Relaxed surfaces of TiNTaC (P4/mmm)

Miller indices refer to the conventional cell with roughly a = 3.1 Å, c = 4.3 Å. A slab's termination, or an adsorbate's site, needn't be the most stable one. Unless it was free, the lattice is the bulk crystal's, which may come from another functional.

A (110) slab (7 C, 7 N, 7 Ta and 7 Ti atoms), relaxed in r2SCAN:
28
Lattice="4.3346 0 0 0 4.3762 0 0 0 28.0286" pbc="T T F"
C 2.167 0 7.329
N 0 2.188 7.517
Ti 0 0 7.624
Ta 2.167 2.188 7.578
N 0 0 9.64
C 2.167 2.188 9.607
Ta 2.167 0 9.694
Ti 0 2.188 9.716
Ti 0 0 11.787
Ta 2.167 2.188 11.815
C 2.167 0 11.853
N 0 2.188 11.861
N 0 0 14.014
Ta 2.167 0 14.014
Ti 0 2.188 14.014
C 2.167 2.188 14.014
Ti 0 0 16.241
C 2.167 0 16.176
N 0 2.188 16.168
Ta 2.167 2.188 16.214
Ta 2.167 0 18.334
Ti 0 2.188 18.313
N 0 0 18.389
C 2.167 2.188 18.422
Ti 0 0 20.404
N 0 2.188 20.512
Ta 2.167 2.188 20.45
C 2.167 0 20.699

A (001) slab (4 C, 4 N, 4 Ta and 4 Ti atoms), relaxed in r2SCAN with the first 8 atoms held:
16
Lattice="3.0944 0 0 0 3.0944 0 0 0 30.0713" pbc="T T F"
Ti 0 0 11.785
N 1.547 1.547 11.785
C 0 0 13.952
Ta 1.547 1.547 13.952
Ti 0 0 16.119
N 1.547 1.547 16.119
C 0 0 18.287
Ta 1.547 1.547 18.287
N 1.547 1.547 7.419
Ti 0 0 7.554
C 0 0 9.597
Ta 1.547 1.547 9.626
Ti 0 0 20.442
N 1.547 1.547 20.457
Ta 1.547 1.547 22.486
C 0 0 22.711
